Relaxed crystal structures

Mg2Ga2Se2S3 (P-3m1), relaxed in HSE06+D3:
{"group": "P-3m1", "cell": {"a": 3.739, "c": 15.256}, "sites": [["Mg", "2d", "1/3", "2/3", 0.0965], ["Ga", "2d", "1/3", "2/3", 0.6764], ["Se", "2d", "1/3", "2/3", 0.3974], ["S", "1a", 0, 0, 0], ["S", "2d", "1/3", "2/3", 0.8188]]}

Mg2Ga2Se4S (P-3m1), relaxed in HSE06+D3:
{"group": "P-3m1", "cell": {"a": 3.796, "c": 15.598}, "sites": [["Mg", "2d", "1/3", "2/3", 0.0934], ["Ga", "2d", "1/3", "2/3", 0.6701], ["Se", "2d", "1/3", "2/3", 0.4004], ["Se", "2d", "1/3", "2/3", 0.817], ["S", "1a", 0, 0, 0]]}

Ga2SeS (Pnma), relaxed in HSE06+D3:
{"group": "Pnma", "cell": {"a": 15.583, "b": 3.642, "c": 6.302}, "sites": [["Ga", "4c", 0.1723, 0.25, 0.0791], ["Ga", "4c", 0.3284, 0.25, 0.0718], ["S", "4c", 0.1053, 0.25, 0.4085], ["Se", "4c", 0.4046, 0.25, 0.4091]]}

Mg2Ga2Se5 (P-3m1), relaxed in HSE06+D3:
{"group": "P-3m1", "cell": {"a": 3.839, "c": 15.721}, "sites": [["Mg", "2d", "1/3", "2/3", 0.0995], ["Ga", "2d", "1/3", "2/3", 0.6671], ["Se", "1a", 0, 0, 0], ["Se", "2d", "1/3", "2/3", 0.4016], ["Se", "2d", "1/3", "2/3", 0.8131]]}

Mg2Ga2S5 (P-3m1), relaxed in HSE06+D3:
{"group": "P-3m1", "cell": {"a": 3.655, "c": 14.976}, "sites": [["Mg", "2d", "1/3", "2/3", 0.0993], ["Ga", "2d", "1/3", "2/3", 0.6673], ["S", "1a", 0, 0, 0], ["S", "2d", "1/3", "2/3", 0.3989], ["S", "2d", "1/3", "2/3", 0.8122]]}
